Relaxed surfaces of V2P (Amm2)

Miller indices refer to the conventional cell with roughly a = 3.2 Å, b = 41.2 Å, c = 6.2 Å. A slab's termination, or an adsorbate's site, needn't be the most stable one. Unless it was free, the lattice is the bulk crystal's, which may come from another functional.

A (010) slab (11 P and 22 V atoms, net moment 0.9 μB), relaxed in r2SCAN with the first 17 atoms held:
33
Lattice="3.2339 0 0 0 6.2041 0 0 0 34.0302" pbc="T T F"
V 1.617 2.452 11.879
V 0 0.74 12.773
P 0 3.137 13.393
V 1.617 4.953 13.578
V 1.617 1.851 14.837
P 0 0.035 15.022
V 0 3.843 15.642
V 1.617 5.554 16.536
P 1.617 3.155 17.151
V 0 1.338 17.337
V 0 4.432 18.594
P 1.617 0.049 18.791
V 1.617 2.442 19.395
V 0 0.728 20.321
P 0 3.143 20.897
V 1.617 4.972 21.135
V 1.617 1.838 22.304
P 0 0.077 7.427
V 1.617 1.813 7.64
V 0 3.852 8.08
V 1.617 5.527 8.998
P 1.617 3.179 9.635
V 0 1.314 9.822
V 0 4.451 11.076
P 1.617 0.053 11.254
P 0 6.195 22.61
V 0 3.887 23.124
V 1.617 5.63 24.363
V 0 1.497 24.49
P 1.617 3.177 24.604
V 0 3.788 26.155
P 0 6.131 26.343
V 1.617 1.678 26.516

A (010) slab (11 P and 22 V atoms, net moment 3.2 μB), relaxed in r2SCAN:
33
Lattice="3.2339 0 0 0 6.2041 0 0 0 33.9403" pbc="T T F"
P 0 3.175 7.401
V 1.617 4.909 7.608
V 0 0.752 8.046
V 1.617 2.423 8.97
P 1.617 0.074 9.596
V 0 4.417 9.792
V 0 1.338 11.034
P 1.617 3.149 11.23
V 1.617 5.546 11.84
V 0 3.833 12.764
P 0 0.048 13.34
V 1.617 1.874 13.576
V 1.617 4.942 14.748
P 0 3.107 15.092
V 0 0.803 15.546
P 1.617 0.016 16.97
V 1.617 2.533 16.97
V 0 4.602 16.97
V 0 0.803 18.395
P 0 3.107 18.848
V 1.617 4.942 19.193
V 1.617 1.874 20.365
P 0 0.048 20.6
V 0 3.833 21.177
V 1.617 5.546 22.1
P 1.617 3.149 22.71
V 0 1.338 22.906
V 0 4.417 24.148
P 1.617 0.074 24.345
V 1.617 2.423 24.97
V 0 0.752 25.894
V 1.617 4.909 26.333
P 0 3.175 26.539

A (051) slab (33 P and 66 V atoms, net moment 2.6 μB), relaxed in r2SCAN with the first 39 atoms held:
99
Lattice="3.2339 0 0 0 25.8175 0 0 0 29.0838" pbc="T T F"
V 1.617 20.502 11.74
P 0 22.453 11.819
V 0 24.854 11.884
P 1.617 6.478 12.24
V 0 8.415 12.397
V 1.617 3.835 12.624
P 1.617 16.226 12.681
V 0 18.146 12.835
V 0 1.622 12.952
V 1.617 13.592 13.029
P 1.617 0.009 13.179
V 0 11.275 13.38
V 1.617 23.281 13.492
V 0 5.664 13.702
P 1.617 9.656 13.738
V 0 21.029 13.796
V 0 15.432 14.137
P 1.617 19.398 14.172
P 0 3.369 14.52
V 1.617 7.434 14.516
V 0 25.16 14.665
P 0 13.211 14.923
V 1.617 17.175 14.968
V 1.617 1.522 15.191
V 1.617 11.588 15.285
P 0 22.94 15.38
V 0 9.269 15.625
V 1.617 21.319 15.723
V 1.617 4.745 15.78
P 0 6.653 15.978
V 0 19.01 16.076
V 1.617 14.45 16.265
P 0 16.376 16.425
V 1.617 24.229 16.7
P 0 0.363 16.779
V 0 2.763 16.844
P 1.617 10.205 17.199
V 0 12.143 17.357
V 1.617 7.562 17.584
P 1.617 2.724 7.192
P 1.617 12.52 7.634
V 0 4.525 7.692
V 0 23.796 7.818
V 1.617 0.173 7.931
P 1.617 22.039 7.902
V 0 14.303 8.144
V 0 7.704 8.305
V 1.617 10 8.336
P 1.617 6 8.672
V 0 1.9 8.768
V 0 17.452 8.763
V 1.617 19.739 8.787
P 1.617 15.757 9.133
V 0 11.707 9.217
V 1.617 3.739 9.546
V 0 21.509 9.585
P 0 25.444 9.575
P 0 9.482 10.018
V 1.617 13.503 10.014
V 1.617 23.685 9.977
V 1.617 7.834 10.284
P 0 19.258 10.456
V 0 5.579 10.621
V 1.617 17.6 10.734
V 1.617 1.004 10.848
P 0 2.916 11.015
V 0 15.333 11.078
V 1.617 10.748 11.326
P 0 12.664 11.474
P 1.617 19.954 17.636
V 0 21.89 17.786
V 0 5.372 17.921
V 1.617 17.286 18.033
P 1.617 3.759 18.102
V 0 15.018 18.382
V 1.617 1.196 18.455
V 0 9.376 18.654
P 1.617 13.371 18.675
V 0 24.84 18.816
V 0 19.125 19.094
P 1.617 23.187 19.092
P 0 7.116 19.457
V 1.617 11.135 19.482
V 0 3.163 19.655
V 1.617 20.946 19.886
P 0 16.865 19.98
V 1.617 5.398 20.136
V 0 12.866 20.369
V 1.617 15.162 20.364
P 0 0.895 20.466
V 1.617 8.452 20.574
V 0 22.663 20.773
V 1.617 24.99 20.811
P 0 10.292 21.034
V 1.617 18.332 20.96
V 1.617 2.509 21.367
P 0 20.128 21.462
P 0 4.349 21.794
V 0 6.798 21.913

A (071) slab (33 P and 66 V atoms, net moment 3.3 μB), relaxed in r2SCAN with the first 38 atoms held:
99
Lattice="3.2339 0 0 0 29.9582 0 0 0 27.5324" pbc="T T F"
V 1.617 17.74 11.477
V 1.617 0.529 11.554
P 0 6.523 11.591
V 0 12.525 11.704
V 0 25.315 11.756
P 1.617 23.395 11.923
V 0 28.317 12.227
V 0 2.576 12.4
P 0 10.004 12.485
V 1.617 4.813 12.559
V 1.617 8.089 12.606
V 1.617 20.856 12.702
V 0 15.646 12.936
P 1.617 26.77 12.868
P 1.617 13.709 13.101
V 0 18.629 13.432
P 0 0.506 13.473
V 0 22.853 13.49
V 1.617 11.166 13.918
V 0 6.311 13.983
V 1.617 24.71 14.021
P 1.617 17.091 14.053
V 1.617 28.921 14.079
P 0 3.933 14.316
V 1.617 1.995 14.561
V 0 9.038 14.607
P 0 20.793 14.633
V 0 13.148 14.678
V 0 26.703 14.81
P 1.617 7.484 15.098
V 1.617 15.028 15.188
V 1.617 19.253 15.259
P 0 24.163 15.59
V 1.617 5.026 15.828
V 1.617 22.237 15.751
P 0 11.02 15.865
V 0 17.022 15.978
V 0 29.812 16.03
P 0 1.862 7.341
V 1.617 26.184 7.438
P 1.617 18.918 7.561
V 0 20.766 7.771
V 0 23.989 7.871
V 0 28.151 7.939
P 0 5.444 8.112
V 1.617 3.533 8.367
V 1.617 0.3 8.456
P 1.617 22.371 8.506
P 1.617 9.182 8.741
V 1.617 16.528 8.655
V 0 11.034 8.922
V 0 14.239 9.035
P 0 26.069 9.193
V 0 18.365 9.251
V 0 1.79 9.725
V 1.617 6.507 9.746
P 1.617 12.622 9.69
V 1.617 20.278 9.747
V 1.617 24.475 9.783
P 0 29.379 10.055
V 1.617 27.543 10.223
V 0 4.519 10.3
V 0 8.602 10.39
P 0 16.291 10.399
V 0 22.273 10.484
P 1.617 2.981 10.842
V 1.617 10.515 10.893
V 1.617 14.714 10.947
P 0 19.677 11.321
P 1.617 27.879 16.194
V 0 2.922 16.542
V 0 7.126 16.701
P 0 14.462 16.747
V 1.617 9.422 16.812
V 1.617 12.575 16.915
V 1.617 25.285 17.028
P 1.617 1.339 17.101
V 0 20.024 17.239
P 1.617 18.17 17.403
V 0 23.084 17.727
V 0 27.278 17.766
P 0 5.026 17.86
V 1.617 15.719 17.906
P 1.617 21.478 18.273
V 1.617 29.21 18.251
V 0 10.976 18.402
V 1.617 3.394 18.491
V 1.617 6.752 18.492
P 0 8.603 18.636
V 0 1.094 18.845
V 0 17.465 18.959
P 0 25.177 19.012
V 0 13.957 19.056
P 1.617 12.317 19.425
V 1.617 19.386 19.514
V 1.617 23.54 19.646
V 1.617 26.796 19.734
P 0 28.651 19.938
V 0 21.288 20.009

A (031) slab (22 P and 44 V atoms, net moment 2 μB), relaxed in r2SCAN with the first 27 atoms held:
66
Lattice="3.2339 0 0 0 22.6403 0 0 0 26.8858" pbc="T T F"
V 0 5.955 11.195
V 1.617 8.293 11.371
P 0 9.955 11.373
P 1.617 16.156 11.995
V 0 17.83 11.986
V 1.617 20.094 12.183
V 1.617 13.813 12.285
P 1.617 0.006 12.435
V 0 1.63 12.566
V 1.617 3.861 12.732
P 1.617 6.524 12.936
V 1.617 10.87 12.954
V 0 8.38 13.514
P 0 12.714 13.532
V 0 21.67 13.739
V 0 15.361 13.769
V 1.617 17.691 13.929
P 0 19.348 13.95
V 0 5.409 14.184
P 0 2.99 14.48
V 1.617 1.041 14.73
P 1.617 9.296 15.094
V 0 10.955 15.1
V 1.617 13.293 15.264
V 1.617 6.957 15.366
P 1.617 15.938 15.502
V 1.617 20.317 15.52
P 1.617 4.063 7.215
V 0 5.659 8.096
V 0 2.739 8.439
P 0 0.331 8.735
V 1.617 21.16 9.251
P 1.617 6.811 9.426
V 0 8.545 9.386
V 1.617 4.378 9.674
V 1.617 10.803 9.836
P 1.617 13.471 9.764
V 1.617 17.781 10.025
P 0 19.586 10.23
V 1.617 1.477 10.349
V 0 15.179 10.56
P 0 3.285 10.925
V 0 21.922 10.935
V 0 12.307 11.096
V 0 17.781 16.043
P 0 22.264 16.034
V 1.617 4.047 16.114
P 0 5.86 16.633
V 0 1.973 16.735
V 0 8.452 16.692
V 0 14.819 16.743
V 1.617 10.683 17.11
P 0 12.419 17.079
P 1.617 18.78 17.565
V 0 20.443 17.664
V 1.617 0.059 17.844
V 1.617 16.426 17.912
V 1.617 6.649 18.156
P 1.617 2.649 18.317
V 1.617 13.634 18.377
V 0 4.395 18.462
V 0 17.949 19.122
P 0 15.279 19.263
V 0 1.548 19.581
V 1.617 20.096 19.626
P 0 21.847 19.69

A (111) slab (44 P and 88 V atoms, net moment 4.3 μB), relaxed in r2SCAN with the first 54 atoms held:
132
Lattice="6.9964 0 0 -2.7508 20.689 0 0 0 26.4965" pbc="T T F"
V 2.389 10.963 11.079
V -1.571 14.728 11.099
P 0.036 3.62 11.167
V 2.921 7.993 11.15
V -2.039 19.241 11.168
P 3.541 5.72 11.316
V 0.711 1.397 11.365
V 2.377 18.412 11.59
P 0.031 11.106 11.684
V 2.913 15.491 11.667
P 3.545 13.229 11.84
V 5.128 2.159 11.898
V 1.179 5.876 11.921
V 0.657 8.84 11.854
P 0.004 18.714 12.198
P 3.511 20.589 12.334
V 5.664 5.041 12.378
V 5.14 9.608 12.422
V 1.187 13.374 12.446
V 0.646 16.37 12.371
P 2.754 1.776 12.459
P -0.7 7.257 12.863
V -1.324 12.539 12.904
V 3.397 4.073 12.954
P 2.781 9.382 13.002
V -1.84 17.146 12.954
V 1.328 20.542 13.018
V 0.911 3.225 13.424
V 3.937 7.03 13.442
P -0.704 14.767 13.382
V 3.407 11.602 13.483
P 2.787 16.868 13.524
V -1.252 20.508 13.495
V 0.894 10.764 13.94
P 5.537 3.421 14.028
V 1.427 7.794 14.011
V 3.93 14.529 13.959
V 3.462 19.042 14.028
V 6.213 1.198 14.226
P 2.047 5.522 14.177
P 5.532 10.907 14.545
V 1.418 15.292 14.528
V 0.882 18.214 14.451
V -0.838 8.642 14.715
P 2.051 13.031 14.701
V 3.633 1.96 14.759
V -0.315 5.677 14.782
P -1.491 18.515 15.059
V 4.169 4.843 15.239
V -0.849 16.171 15.232
P 2.016 20.39 15.195
P 1.259 1.577 15.32
V 3.645 9.409 15.283
V -0.308 13.175 15.307
P 5.687 9.69 7.213
V -0.512 11.833 7.825
P -1.267 17.165 7.757
V -0.161 7.613 7.908
V 3.907 3.762 8.017
P 1.538 3.935 8.176
P 5.059 5.927 8.27
V 4.301 8.19 8.37
V 4.025 11.049 8.435
V -0.194 15.014 8.416
V -0.532 19.333 8.371
V 2.173 1.664 8.614
P 1.697 11.498 8.688
P 4.964 13.385 8.659
V 4.336 15.666 8.909
V 4.02 18.464 8.974
V 2.717 6.004 9.126
V 2.135 9.116 9.062
P 0.592 0.079 9.197
V -0.233 2.439 9.2
P 1.6 18.863 9.253
P 4.348 1.973 9.463
V 0.083 5.226 9.478
V -0.302 9.842 9.569
V 2.156 16.572 9.586
V 2.741 13.555 9.676
P 0.846 7.406 9.983
V 0.138 12.736 10.028
V 4.888 4.281 10.131
V -0.302 17.347 10.135
V 5.486 0.044 10.165
P 4.321 9.552 10.201
P 0.826 14.928 10.508
V 2.427 3.35 10.566
V 5.421 7.205 10.553
V 4.92 11.815 10.586
V 2.936 0.241 10.65
P 4.322 17.025 10.746
P 4.748 7.092 15.659
V 4.158 12.318 15.8
V 3.692 16.989 15.837
V 1.898 3.881 15.857
P 1.251 9.215 15.882
V -0.134 20.338 15.965
P 4.762 14.587 16.176
V 6.401 3.001 16.257
V 2.359 6.779 16.288
V 1.938 11.405 16.356
P 1.26 16.689 16.412
V 4.297 20.132 16.372
V -0.671 10.568 16.713
V -0.109 7.59 16.781
V 2.385 14.281 16.81
V 2.081 18.848 16.907
V 4.805 1.021 17.092
P 4.055 3.25 17.094
P 0.451 5.346 17.166
V -0.619 18.062 17.21
V -0.051 15 17.318
V 5.058 5.611 17.436
V 2.108 1.711 17.482
V 4.708 8.462 17.481
P 4.1 10.752 17.736
P 0.375 12.621 17.702
V 5.051 13.09 17.95
V 2.61 4.75 18.042
V 2.261 9.118 17.975
V 4.792 15.935 18.019
P 4.12 18.187 18.144
P -0.17 1.313 18.33
P 0.609 20.212 18.279
V 2.289 16.587 18.503
V 0.534 3.558 18.625
P 3.331 6.947 18.643
V 2.588 12.322 18.552
V -1.613 20.098 18.735
V 2.888 20.017 18.935
P 3.385 14.459 19.172

A (011) slab (22 P and 44 V atoms, net moment 0.4 μB), relaxed in r2SCAN with the first 26 atoms held:
66
Lattice="3.2339 0 0 0 20.871 0 0 0 27.3703" pbc="T T F"
V 1.617 17.563 11.346
V 0 12.577 11.591
V 0 7.975 11.678
P 0 2.673 11.767
P 1.617 19.951 12.281
V 1.617 14.776 12.377
V 1.617 10.181 12.47
V 0 5.143 12.7
V 0 0.607 12.848
P 0 16.366 12.846
V 0 18.658 13.271
P 1.617 12.663 13.415
V 1.617 7.345 13.503
V 1.617 2.71 13.611
P 0 8.944 13.955
V 0 11.272 14.319
P 1.617 5.218 14.529
V 0 14.28 14.463
V 1.617 16.872 14.62
V 1.617 20.325 14.771
P 0 1.399 15.058
V 0 3.807 15.429
V 0 6.848 15.588
P 0 18.552 15.617
V 1.617 9.397 15.724
V 1.617 12.411 15.878
P 1.617 11.828 7.275
V 0 10.213 8.149
P 1.617 4.494 8.392
V 0 13.268 8.472
V 1.617 15.924 8.639
P 0 0.458 8.836
V 1.617 19.424 8.813
V 0 2.88 9.195
P 0 17.631 9.309
V 0 5.909 9.574
V 1.617 8.501 9.737
V 1.617 11.479 9.704
P 1.617 13.815 10.134
V 0 15.471 10.532
P 0 10.092 10.628
V 0 19.683 10.639
V 1.617 1.091 10.685
V 1.617 4.038 10.801
P 1.617 6.364 11.253
P 1.617 14.749 16.211
V 0 16.319 16.707
P 0 11.01 16.765
V 1.617 2.01 16.873
V 1.617 5.038 16.921
V 0 20.637 17.014
P 1.617 7.361 17.348
V 0 13.495 17.542
V 1.617 18.382 17.463
P 0 3.655 17.878
V 0 8.932 17.869
V 1.617 11.04 18.519
V 1.617 15.466 18.533
V 0 6.132 18.656
P 1.617 0.231 18.768
P 0 17.173 19.009
V 0 19.511 19.123
V 0 1.828 19.298
V 1.617 4.068 19.555
V 1.617 8.19 19.72
P 0 9.989 20.07

A (160) slab (44 P and 88 V atoms, net moment 2.8 μB), relaxed in r2SCAN with the first 51 atoms held:
132
Lattice="6.2041 0 0 3.1021 22.8058 0 0 0 26.3076" pbc="T T F"
P 3.106 0.326 11.027
V 6.945 8.041 11.08
P 3.151 4.503 11.204
V 5.554 12.134 11.218
P 3.137 8.603 11.344
V 6.932 16.248 11.364
P 3.155 12.691 11.479
P 3.143 16.769 11.61
P 3.117 20.742 11.69
V 5.635 20.742 11.69
P 6.245 1.909 11.771
P 6.257 5.988 11.902
V 3.83 2.431 12.016
P 6.239 10.076 12.037
V 2.452 6.544 12.163
P 6.253 14.175 12.177
V 3.843 10.637 12.301
V 2.442 14.722 12.434
P 6.208 18.353 12.354
V 3.904 18.764 12.547
V 8.042 22.754 12.636
V 1.33 3.994 12.751
V 4.953 8.082 12.886
V 7.542 12.172 13.022
V 1.87 1.006 13.133
V 4.972 16.297 13.174
V 7.702 20.054 13.154
V 4.44 5.131 13.286
V 1.851 9.221 13.422
V 4.432 13.309 13.557
V 8.042 17.354 13.671
V 3.904 21.345 13.76
V 5.544 2.581 13.874
V 6.945 6.665 14.007
P 6.208 21.756 13.954
P 3.151 3.127 14.13
V 5.554 10.758 14.144
P 3.137 7.227 14.271
V 6.932 14.872 14.291
P 3.155 11.315 14.406
P 3.143 15.394 14.536
P 3.117 19.366 14.617
V 5.635 19.366 14.617
P 6.245 0.533 14.698
P 6.257 4.612 14.828
V 3.83 1.055 14.943
P 6.239 8.7 14.963
V 2.452 5.168 15.09
P 6.253 12.8 15.104
V 3.843 9.261 15.227
P 6.208 16.977 15.281
V 7.629 22.65 7.365
V 1.899 3.766 7.577
V 4.388 7.862 7.722
V 1.899 11.945 7.853
V 0.86 1.219 7.994
P 3.169 1.74 7.959
P 3.093 5.845 8.006
V 4.388 16.023 7.997
V 5.438 5.335 8.131
P 3.199 9.933 8.15
V 8.015 20.092 8.074
V 7.06 9.431 8.271
P 3.086 14.019 8.296
V 5.435 13.521 8.396
P 3.339 21.87 8.421
P 3.097 18.076 8.468
V 6.925 17.665 8.578
P 6.142 3.229 8.713
P 6.348 7.333 8.865
V 5.704 22.294 8.929
P 6.149 11.428 9.007
V 3.8 3.784 9.146
P 6.341 15.519 9.15
V 2.488 7.866 9.285
V 3.804 11.955 9.421
P 6.163 19.778 9.387
V 2.462 16.034 9.563
V 4.962 1.316 9.72
V 3.896 20.02 9.667
V 1.316 5.368 9.815
V 4.974 9.461 9.955
V 7.525 13.558 10.087
V 1.84 2.256 10.155
V 7.752 21.447 10.154
V 4.487 6.437 10.33
V 4.996 17.696 10.254
V 1.808 10.53 10.466
V 4.476 14.62 10.602
V 7.97 18.709 10.749
V 3.878 22.697 10.735
V 5.551 3.943 10.939
V 2.449 13.36 15.37
V 3.88 17.408 15.571
V 7.978 21.402 15.569
V 1.376 2.68 15.706
V 4.91 6.774 15.841
V 7.586 10.869 15.978
V 5.001 22.371 16.046
V 4.932 15.02 16.143
V 7.701 18.694 16.073
V 4.425 3.744 16.22
V 1.873 7.842 16.354
V 4.423 11.937 16.49
V 8.043 15.983 16.587
V 5.575 1.269 16.744
V 3.868 20.027 16.683
V 6.906 5.349 16.886
V 5.59 9.44 17.022
P 6.139 20.298 16.988
P 3.253 1.777 17.164
V 6.914 13.526 17.171
P 3.048 5.875 17.301
P 3.245 9.975 17.442
V 5.619 17.791 17.358
P 3.06 14.055 17.587
V 6.963 22.429 17.721
P 3.064 18.065 17.808
V 2.339 3.779 17.907
P 3.153 22.046 17.85
P 6.195 3.283 18.009
V 3.957 7.875 18.035
P 6.3 7.371 18.159
V 2.333 11.967 18.189
V 8.065 20.102 18.239
V 1.299 1.285 18.315
P 6.188 11.463 18.304
P 6.283 15.612 18.288
V 3.988 16.05 18.302
V 5.004 5.357 18.452
V 7.486 9.445 18.587
V 5.035 13.557 18.743

A (021) slab (44 P and 88 V atoms, net moment 4 μB), relaxed in r2SCAN with the first 50 atoms held:
132
Lattice="3.2339 0 0 0 43.103 0 0 0 26.7601" pbc="T T F"
V 1.617 10.706 11.343
V 0 17.733 11.297
P 0 25.932 11.354
V 0 8.164 11.572
P 1.617 36.054 11.564
V 1.617 0.729 11.815
P 0 2.694 11.822
V 0 5.131 11.846
V 1.617 19.952 11.789
V 0 28.509 11.926
P 0 12.458 12.159
V 1.617 40.393 12.157
P 1.617 22.449 12.374
V 1.617 30.803 12.407
V 0 37.804 12.371
P 0 32.451 12.627
V 0 15.051 12.74
V 0 24.041 12.718
V 0 34.807 12.656
P 0 42.197 12.905
V 1.617 6.511 13.221
V 1.617 17.34 13.205
V 1.617 26.231 13.174
P 1.617 8.865 13.258
P 0 18.98 13.443
V 1.617 3.551 13.48
V 0 10.508 13.482
V 0 21.31 13.539
P 1.617 28.845 13.726
V 0 1.324 13.794
V 1.617 12.805 13.952
V 1.617 36.156 14.037
P 1.617 38.517 14.058
P 0 5.274 14.324
V 1.617 33.15 14.314
V 0 40.178 14.268
P 1.617 15.396 14.534
V 0 30.608 14.542
V 1.617 23.174 14.785
P 0 25.139 14.793
V 0 27.575 14.817
V 1.617 42.396 14.76
V 0 7.851 14.896
V 1.617 19.734 15.127
P 0 34.903 15.129
P 1.617 1.79 15.345
V 0 17.146 15.341
V 1.617 10.145 15.378
P 0 11.792 15.598
V 0 14.148 15.627
V 1.617 4.768 7.233
P 1.617 7.118 7.242
V 0 8.867 7.519
V 0 42.336 7.64
V 1.617 1.796 7.759
P 1.617 27.245 7.754
V 1.617 34.41 8.017
P 1.617 36.771 8.04
P 0 3.517 8.296
V 1.617 11.026 8.261
V 0 38.533 8.285
P 1.617 13.693 8.529
V 1.617 31.335 8.578
P 0 23.309 8.774
V 0 25.753 8.78
V 0 28.793 8.758
V 0 6.059 8.932
V 1.617 21.423 9.026
P 0 33.121 9.045
V 1.617 40.573 9.052
P 1.617 43.003 9.239
V 1.617 8.331 9.398
V 1.617 17.94 9.355
V 0 15.288 9.55
V 0 1.538 9.69
P 0 9.98 9.689
V 0 12.356 9.69
V 0 35.703 9.731
P 0 19.716 9.786
V 1.617 3.738 10.221
V 1.617 27.141 10.207
V 1.617 37.97 10.179
P 1.617 29.508 10.344
V 1.617 24.214 10.522
V 0 31.198 10.511
P 0 39.589 10.528
V 0 41.962 10.542
P 1.617 6.38 10.745
V 0 21.942 10.793
V 1.617 33.462 10.934
V 1.617 13.72 11.062
P 1.617 16.062 11.117
V 0 3.391 15.74
V 0 37.504 15.751
P 0 21.604 15.889
V 1.617 28.984 16.122
V 1.617 5.52 16.191
P 1.617 31.352 16.191
V 1.617 39.773 16.192
P 0 41.457 16.395
V 0 32.976 16.517
V 0 0.686 16.552
V 1.617 25.999 16.558
P 1.617 8.159 16.819
V 0 23.85 16.898
V 1.617 15.526 17
P 1.617 17.918 16.991
V 1.617 35.249 16.967
V 1.617 12.587 17.146
V 0 9.937 17.311
V 0 19.582 17.264
P 0 27.749 17.281
P 1.617 37.836 17.646
V 1.617 21.815 17.727
V 0 30.299 17.667
V 1.617 2.517 17.775
V 0 6.837 17.846
P 0 4.441 17.893
V 1.617 42.355 17.954
V 0 39.619 18.133
P 0 14.191 18.161
V 0 16.871 18.414
V 1.617 32.416 18.41
P 1.617 24.33 18.557
P 0 34.18 18.66
V 0 36.541 18.667
P 0 0.918 18.923
V 0 26.051 18.911
V 1.617 28.38 18.871
V 1.617 19.002 19.177
P 0 20.732 19.46
V 0 23.07 19.667

A (140) slab (44 P and 88 V atoms, net moment 2 μB), relaxed in r2SCAN with the first 52 atoms held:
132
Lattice="6.2041 0 0 3.1021 21.6289 0 0 0 27.7999" pbc="T T F"
V 4.44 6.861 11.638
V 4.94 1.638 11.696
V 5.554 12.553 11.727
P 3.155 13.14 11.911
V 1.87 2.753 12.045
P 6.208 18.868 12.012
V 6.945 8.479 12.145
V 3.904 19.301 12.147
P 3.137 9.071 12.33
P 6.253 14.705 12.402
V 5.544 4.414 12.565
V 2.442 15.281 12.582
V 7.702 20.662 12.574
P 3.151 4.99 12.746
P 6.239 10.624 12.817
V 0.802 0.394 13
V 3.843 11.216 13.003
P 3.106 0.827 13.136
V 4.972 16.941 13.102
P 6.257 6.555 13.237
V 2.452 7.142 13.42
V 7.542 12.834 13.51
V 8.042 18.057 13.452
P 6.245 2.497 13.659
V 3.83 3.047 13.832
V 4.953 8.763 13.928
V 4.432 14.033 13.886
P 3.117 20.178 14.117
V 5.635 20.178 14.117
V 1.33 4.694 14.348
V 1.851 9.965 14.305
V 6.932 15.681 14.402
P 3.143 16.231 14.574
V 4.44 5.894 14.724
V 4.94 0.671 14.782
V 5.554 11.586 14.813
P 3.155 12.173 14.997
V 1.87 1.786 15.131
P 6.208 17.901 15.098
V 6.945 7.512 15.231
V 3.904 18.334 15.233
P 3.137 8.104 15.416
P 6.253 13.738 15.487
V 5.544 3.447 15.651
V 2.442 14.314 15.668
V 7.702 19.695 15.66
P 3.151 4.023 15.832
P 6.239 9.657 15.903
V 3.843 10.249 16.089
V 3.904 21.055 16.086
V 4.972 15.974 16.188
P 6.208 21.489 16.222
V 8.136 20.06 7.574
P 6.241 0.588 7.727
V 4.402 15.987 7.997
V 2.458 0.516 8.208
P 3.169 18.091 8.157
V 6.997 17.676 8.349
V 1.898 11.919 8.421
P 3.104 14.036 8.584
V 5.446 13.547 8.744
V 5.002 2.486 8.757
V 4.365 7.831 8.834
P 6.155 19.851 8.787
P 3.18 9.957 8.996
V 1.954 3.71 9.119
V 3.871 20.269 9.065
V 7.04 9.465 9.184
P 6.36 15.629 9.201
P 3.032 5.88 9.364
V 5.398 5.369 9.522
V 7.711 21.625 9.481
P 6.146 11.551 9.63
V 2.486 16.209 9.55
V 0.797 1.334 9.931
P 6.317 7.457 10.049
V 3.802 12.133 9.969
V 5.007 17.985 10.016
P 3.115 1.816 10.07
V 2.473 8.054 10.39
V 7.524 13.81 10.413
V 7.97 19.002 10.371
P 6.273 3.506 10.537
V 3.836 4.033 10.763
V 4.972 9.733 10.837
V 4.477 14.933 10.773
V 5.624 21.031 11.044
P 3.112 21.133 11.046
V 1.807 10.856 11.196
V 1.334 5.669 11.259
V 6.933 16.642 11.303
P 3.149 17.216 11.481
P 6.25 5.579 16.326
V 2.446 6.189 16.51
V 8.058 17.098 16.516
V 7.587 11.929 16.612
P 6.286 1.548 16.73
V 3.849 2.095 16.925
V 4.908 7.869 17.032
V 4.422 13.06 16.979
V 5.579 18.989 17.06
P 3.05 19.24 17.26
V 1.391 3.79 17.439
V 1.873 9.002 17.397
V 6.919 14.701 17.428
V 4.401 4.933 17.81
V 5.591 10.663 17.844
P 3.056 15.333 17.764
V 8.168 21.431 17.872
V 1.895 0.945 18.233
P 3.246 11.249 18.183
V 6.902 6.604 18.26
P 6.278 16.846 18.304
V 3.966 17.421 18.266
P 3.043 7.186 18.604
V 2.352 13.327 18.641
V 5.597 2.566 18.66
V 7.503 18.816 18.711
P 6.209 12.83 18.831
P 3.237 3.102 19.02
V 4.99 14.934 18.985
V 3.957 9.259 19.066
V 4.052 20.149 19.134
P 6.301 8.775 19.25
V 7.498 10.875 19.396
P 6.303 20.708 19.401
V 2.341 5.193 19.49
P 6.186 4.737 19.672
V 4.997 6.831 19.816
P 0.112 0.623 19.97
V 3.997 1.161 19.986
V 1.256 2.78 20.224
